Relaxed structures: Pnma Ca3AsN(100) on Fd-3m Si(110)

1 cell of Ca3AsN(100) on 3 of Si(110), with [001] along [1-1-2]; the film is strained by −0.7% and −0.9% in the plane and +0.6% along its normal. The learned potential PET-MAD placed the film on the substrate, for up to three pairs of terminations. DFT then relaxed up to 6 Å on each side of the interface, with the rest of the substrate held and the rest of the film rigid, and the same atoms of each slab alone.

The interface (14 As, 42 Ca, 6 H, 14 N and 72 Si atoms), relaxed in r2SCAN+rVV10:
148
Lattice="3.8403 5.431 0 -7.6806 5.431 0 0 0 60.48" pbc="T T F"
H 0.008 2.223 6.955
H -5.749 4.58 6.955
H -1.909 4.58 6.955
H 1.932 4.58 6.955
H -3.832 7.654 6.955
H 0.008 7.654 6.955
Si 0.008 1.355 8.172
Si -5.753 5.451 8.171
Si -1.913 5.451 8.171
Si 1.927 5.451 8.171
Si -3.832 6.786 8.172
Si 0.008 6.786 8.172
Si -3.835 2.723 10.071
Si 0.006 2.723 10.071
Si -5.754 4.077 10.07
Si -1.914 4.077 10.07
Si 1.927 4.077 10.07
Si -3.835 8.154 10.071
Si 0.004 1.359 11.984
Si -5.758 5.435 11.985
Si -1.918 5.435 11.985
Si 1.922 5.435 11.985
Si -3.836 6.79 11.984
Si 0.004 6.79 11.984
Si -3.84 2.716 13.898
Si 0 2.716 13.898
Si -5.76 4.073 13.898
Si -1.92 4.073 13.898
Si 1.92 4.073 13.898
Si -3.84 8.146 13.898
Si 0 1.358 15.819
Si -5.76 5.431 15.819
Si -1.92 5.431 15.819
Si 1.92 5.431 15.819
Si -3.84 6.789 15.819
Si 0 6.789 15.819
Si -3.84 2.716 17.739
Si 0 2.716 17.739
Si -5.76 4.073 17.739
Si -1.92 4.073 17.739
Si 1.92 4.073 17.739
Si -3.84 8.146 17.739
Si 0 1.358 19.659
Si -5.76 5.431 19.659
Si -1.92 5.431 19.659
Si 1.92 5.431 19.659
Si -3.84 6.789 19.659
Si 0 6.789 19.659
Si -3.84 2.716 21.579
Si 0 2.716 21.579
Si -5.76 4.073 21.579
Si -1.92 4.073 21.579
Si 1.92 4.073 21.579
Si -3.84 8.146 21.579
Si 0 1.358 23.499
Si -5.76 5.431 23.499
Si -1.92 5.431 23.499
Si 1.92 5.431 23.499
Si -3.84 6.789 23.499
Si 0 6.789 23.499
Si 0.026 2.709 25.442
Si -1.9 4.053 25.418
Si 1.947 4.111 25.442
Si -3.834 8.126 25.406
Si 0.005 8.137 25.448
Si -1.92 9.481 25.402
Si -5.684 5.333 27.344
Si -1.87 5.376 27.348
Si -3.801 6.726 27.281
Si 1.921 5.474 27.423
Si 0.235 1.496 27.483
Si -0.023 6.825 27.451
Si 1.552 3.395 28.616
Si -4.093 2.971 29.234
Si -4.011 8.062 29.172
Si -2.051 4.063 29.288
Si -2.256 9.687 29.451
Si -0.133 3.152 30.208
Ca 2.579 5.679 30.582
Ca -2.305 6.678 30.952
Ca -5.473 6.645 31.529
N -0.142 2.265 31.636
Ca -2.149 3.739 32.335
N -3.673 5.402 32.303
As 0.212 6.563 32.347
As -3.939 9.231 32.553
Ca -5.076 3.974 33.597
Ca -0.703 1.025 33.76
Ca 1.046 3.94 33.901
Ca -3.007 6.561 34.131
Ca 0.179 6.863 35.437
As -1.749 3.958 35.535
N 2.003 5.349 35.499
As -5.737 6.705 35.522
N -1.827 8.076 35.557
Ca -3.876 9.252 35.656
Ca -0.633 1.338 37.004
Ca -4.744 4.247 37.003
Ca 1.017 4.247 37.402
Ca -2.552 6.769 37.4
As -3.755 9.427 38.792
N 0.077 2.632 38.885
Ca -1.977 3.8 38.853
N -3.762 5.348 38.884
Ca -5.549 6.893 38.914
As 0.071 6.697 38.974
Ca -0.86 1.016 40.368
Ca -4.971 3.925 40.368
Ca 0.789 3.923 40.767
Ca -2.779 6.447 40.765
N 1.999 5.347 42.249
As -5.69 6.694 42.156
Ca 0.211 6.892 42.219
N -1.841 8.063 42.248
As -1.836 3.994 42.339
Ca -3.897 9.23 42.278
Ca -0.633 1.338 43.734
Ca -4.744 4.247 43.733
Ca 1.017 4.247 44.132
Ca -2.552 6.769 44.13
As -3.755 9.427 45.522
N 0.077 2.632 45.615
Ca -1.977 3.8 45.583
N -3.762 5.348 45.614
Ca -5.549 6.893 45.644
As 0.071 6.697 45.704
Ca -0.86 1.016 47.098
Ca -4.971 3.925 47.098
Ca 0.789 3.923 47.497
Ca -2.779 6.447 47.495
N 2.009 5.351 48.931
As -5.734 6.709 48.912
N -1.861 8.031 48.945
As -1.845 3.992 49.041
Ca 0.207 6.883 48.951
Ca -3.863 9.26 48.989
Ca -4.703 4.202 50.369
Ca 0.915 4.04 50.54
Ca -0.797 1.203 50.72
Ca -2.617 6.74 50.925
As 0.164 6.734 52.126
As -3.744 9.426 52.105
N 0.284 2.895 52.422
Ca -1.877 3.861 52.395
N -3.903 5.131 52.353
Ca -5.618 6.781 52.375
Ca -5.022 3.583 53.478
Ca 1.381 4.461 53.551

The strained slab of Pnma Ca3AsN(100) alone (14 As, 42 Ca and 14 N atoms), relaxed in r2SCAN+rVV10:
70
Lattice="3.8403 5.431 0 -7.6806 5.431 0 0 0 35.84" pbc="T T F"
Ca 2.66 6.145 6.609
Ca -2.422 7.078 6.69
N -0.074 2.301 7.725
Ca -1.846 3.859 7.791
N -3.557 5.513 7.8
Ca -5.594 6.765 7.77
As 0.126 6.642 8.049
As -3.783 9.333 8.022
Ca -4.844 3.888 9.251
Ca 1.025 3.998 9.455
Ca -0.711 1.177 9.615
Ca -2.779 6.439 9.791
As -5.63 6.644 11.103
As -1.737 3.922 11.228
N 2.046 5.287 11.214
Ca 0.232 6.802 11.175
N -1.767 8.033 11.203
Ca -3.829 9.193 11.222
Ca -0.575 1.283 12.676
Ca -4.686 4.192 12.675
Ca 1.074 4.191 13.074
Ca -2.494 6.714 13.072
Ca -1.919 3.745 14.526
As -3.697 9.372 14.464
N 0.135 2.577 14.557
N -3.704 5.293 14.556
As 0.128 6.642 14.646
Ca -5.492 6.838 14.586
Ca -0.802 0.961 16.04
Ca -4.913 3.87 16.04
Ca 0.847 3.869 16.439
Ca -2.721 6.392 16.438
As -5.632 6.639 17.829
N 2.057 5.292 17.922
Ca 0.269 6.837 17.891
N -1.784 8.008 17.921
As -1.778 3.939 18.011
Ca -3.839 9.175 17.951
Ca -0.575 1.283 19.406
Ca -4.686 4.192 19.405
Ca 1.074 4.191 19.804
Ca -2.494 6.714 19.802
As -3.697 9.372 21.194
N 0.135 2.577 21.287
Ca -1.919 3.745 21.256
N -3.704 5.293 21.287
Ca -5.492 6.838 21.316
As 0.128 6.642 21.376
Ca -0.802 0.961 22.77
Ca -4.913 3.87 22.77
Ca 0.847 3.869 23.169
Ca -2.721 6.392 23.168
N 2.067 5.296 24.604
As -5.677 6.654 24.584
Ca 0.264 6.828 24.623
N -1.804 7.976 24.617
As -1.788 3.937 24.713
Ca -3.805 9.205 24.662
Ca -4.645 4.147 26.041
Ca 0.973 3.985 26.212
Ca -0.739 1.148 26.392
Ca -2.559 6.685 26.597
As 0.222 6.679 27.798
As -3.686 9.371 27.777
N -3.845 5.076 28.025
Ca -5.56 6.726 28.047
N 0.341 2.84 28.094
Ca -1.819 3.806 28.067
Ca -4.964 3.528 29.15
Ca 1.439 4.406 29.224

The interface (14 As, 42 Ca, 6 H, 14 N and 72 Si atoms), relaxed in r2SCAN+rVV10:
148
Lattice="3.8403 5.431 0 -7.6806 5.431 0 0 0 60.48" pbc="T T F"
H 0.008 2.223 6.65
H -5.749 4.58 6.649
H -1.909 4.58 6.649
H 1.932 4.58 6.649
H -3.832 7.654 6.65
H 0.008 7.654 6.65
Si 0.008 1.355 7.866
Si -5.753 5.451 7.865
Si -1.913 5.451 7.865
Si 1.927 5.451 7.865
Si -3.832 6.786 7.866
Si 0.008 6.786 7.866
Si -3.835 2.723 9.766
Si 0.006 2.723 9.766
Si -5.754 4.077 9.764
Si -1.914 4.077 9.764
Si 1.927 4.077 9.764
Si -3.835 8.154 9.766
Si 0.004 1.359 11.678
Si -5.758 5.435 11.679
Si -1.918 5.435 11.679
Si 1.922 5.435 11.679
Si -3.836 6.79 11.678
Si 0.004 6.79 11.678
Si -3.84 2.716 13.593
Si 0 2.716 13.593
Si -5.76 4.073 13.593
Si -1.92 4.073 13.593
Si 1.92 4.073 13.593
Si -3.84 8.146 13.593
Si 0 1.358 15.513
Si -5.76 5.431 15.513
Si -1.92 5.431 15.513
Si 1.92 5.431 15.513
Si -3.84 6.789 15.513
Si 0 6.789 15.513
Si -3.84 2.716 17.433
Si 0 2.716 17.433
Si -5.76 4.073 17.433
Si -1.92 4.073 17.433
Si 1.92 4.073 17.433
Si -3.84 8.146 17.433
Si 0 1.358 19.353
Si -5.76 5.431 19.353
Si -1.92 5.431 19.353
Si 1.92 5.431 19.353
Si -3.84 6.789 19.353
Si 0 6.789 19.353
Si -3.84 2.716 21.273
Si 0 2.716 21.273
Si -5.76 4.073 21.273
Si -1.92 4.073 21.273
Si 1.92 4.073 21.273
Si -3.84 8.146 21.273
Si 0 1.358 23.193
Si -5.76 5.431 23.193
Si -1.92 5.431 23.193
Si 1.92 5.431 23.193
Si -3.84 6.789 23.193
Si 0 6.789 23.193
Si -3.846 2.731 25.113
Si 0.006 2.698 25.135
Si -1.907 4.07 25.13
Si 1.914 4.08 25.112
Si -3.855 8.128 25.122
Si -1.938 9.495 25.122
Si 1.933 5.528 27.011
Si -3.844 6.761 27.038
Si 0.092 1.368 27.11
Si -5.716 5.345 27.091
Si -1.914 5.416 27.06
Si -0.027 6.822 27.078
Si 1.806 3.608 28.267
Si -3.963 3.131 28.663
Si -3.949 8.003 29.03
Si -0.146 2.721 29.055
Si -1.969 4.249 29.114
Si -2.143 9.602 29.179
Ca -2.094 6.805 31.073
Ca 1.885 4.139 31.177
Ca -5.392 6.15 31.681
Ca -1.428 3.728 32.181
N 0.708 2.518 32.343
N -3.258 5.288 32.42
As 0.514 6.435 32.564
As -3.296 9.16 32.763
Ca -0.503 0.948 33.773
Ca -4.305 3.637 33.779
Ca 1.584 3.484 34.286
Ca -2.599 6.464 34.267
As -1.329 3.781 35.714
Ca 0.474 6.354 35.669
N 2.521 5.154 35.766
N -1.331 7.888 35.786
Ca -3.119 9.415 35.794
As -5.16 6.537 36.001
Ca -0.397 1.329 37.233
Ca -3.965 3.853 37.232
Ca 1.795 3.854 37.631
Ca -2.317 6.761 37.629
As 0.59 6.513 39.021
N 0.587 2.429 39.114
Ca -1.201 3.976 39.143
N -3.254 5.146 39.113
Ca -5.309 6.313 39.083
As -3.26 9.209 39.203
Ca -0.625 1.008 40.597
Ca -4.193 3.532 40.597
Ca 1.567 3.531 40.996
Ca -2.546 6.439 40.995
As -1.342 3.777 42.386
Ca -3.122 9.407 42.448
N 2.506 5.147 42.479
Ca 0.451 6.314 42.508
N -1.334 7.862 42.478
As -5.172 6.511 42.568
Ca -0.397 1.329 43.963
Ca -3.965 3.853 43.962
Ca 1.795 3.854 44.361
Ca -2.317 6.761 44.359
N 0.587 2.429 45.844
N -3.254 5.146 45.843
Ca -5.309 6.313 45.813
As 0.59 6.513 45.751
Ca -1.201 3.976 45.873
As -3.26 9.209 45.933
Ca -0.625 1.008 47.327
Ca -4.193 3.532 47.327
Ca 1.567 3.531 47.726
Ca -2.546 6.439 47.724
As -1.33 3.795 49.058
N 2.493 5.139 49.18
Ca 0.457 6.324 49.187
N -1.336 7.846 49.18
Ca -3.149 9.37 49.198
As -5.147 6.543 49.273
Ca -0.34 1.353 50.584
Ca -3.96 3.916 50.582
Ca 1.763 3.932 51.153
Ca -2.235 6.759 51.151
As 0.649 6.597 52.307
As -3.159 9.363 52.379
Ca -5.129 6.572 52.528
N 0.482 2.337 52.554
Ca -1.141 4.064 52.638
N -3.309 5.018 52.552
Ca -0.618 0.798 53.701
Ca -4.402 3.472 53.698

The strained slab of Pnma Ca3AsN(100) alone (14 As, 42 Ca and 14 N atoms), relaxed in r2SCAN+rVV10:
70
Lattice="3.8403 5.431 0 -7.6806 5.431 0 0 0 35.84" pbc="T T F"
Ca 1.806 4.05 6.699
Ca -2.087 6.803 6.698
N 0.699 2.488 7.825
N -3.19 5.238 7.824
Ca -5.36 6.191 7.752
Ca -1.378 3.676 7.863
As 0.493 6.322 7.992
As -3.319 9.078 8.066
Ca -0.589 0.88 9.251
Ca -4.278 3.488 9.251
Ca 1.507 3.454 9.804
Ca -2.548 6.322 9.803
As -1.371 3.684 11.094
N 2.514 5.093 11.195
Ca 0.475 6.296 11.2
N -1.338 7.817 11.194
Ca -3.134 9.338 11.207
As -5.19 6.43 11.308
Ca -0.399 1.273 12.672
Ca -3.967 3.798 12.671
Ca 1.793 3.798 13.07
Ca -2.32 6.705 13.068
Ca -5.311 6.258 14.522
As 0.587 6.457 14.46
N 0.585 2.374 14.553
Ca -1.204 3.921 14.582
N -3.256 5.091 14.553
As -3.262 9.154 14.642
Ca -0.627 0.952 16.036
Ca -4.195 3.477 16.036
Ca 1.564 3.476 16.435
Ca -2.548 6.384 16.434
As -1.344 3.722 17.825
N 2.504 5.091 17.918
Ca 0.449 6.258 17.947
N -1.336 7.807 17.917
Ca -3.125 9.351 17.887
As -5.174 6.456 18.007
Ca -0.399 1.273 19.402
Ca -3.967 3.798 19.401
Ca 1.793 3.798 19.8
Ca -2.32 6.705 19.798
As 0.587 6.457 21.19
N 0.585 2.374 21.283
Ca -1.204 3.921 21.312
N -3.256 5.091 21.283
Ca -5.311 6.258 21.252
As -3.262 9.154 21.372
Ca -0.627 0.952 22.766
Ca -4.195 3.477 22.766
Ca 1.564 3.476 23.165
Ca -2.548 6.384 23.164
As -1.333 3.74 24.497
N 2.491 5.084 24.619
Ca 0.455 6.269 24.627
N -1.338 7.791 24.619
Ca -3.151 9.315 24.637
As -5.149 6.488 24.712
Ca -0.342 1.298 26.023
Ca -3.962 3.861 26.021
Ca 1.761 3.877 26.592
Ca -2.237 6.703 26.59
As 0.647 6.542 27.746
As -3.161 9.308 27.818
N 0.48 2.282 27.993
N -3.311 4.962 27.991
Ca -5.131 6.516 27.967
Ca -1.143 4.009 28.077
Ca -0.621 0.743 29.14
Ca -4.404 3.417 29.138
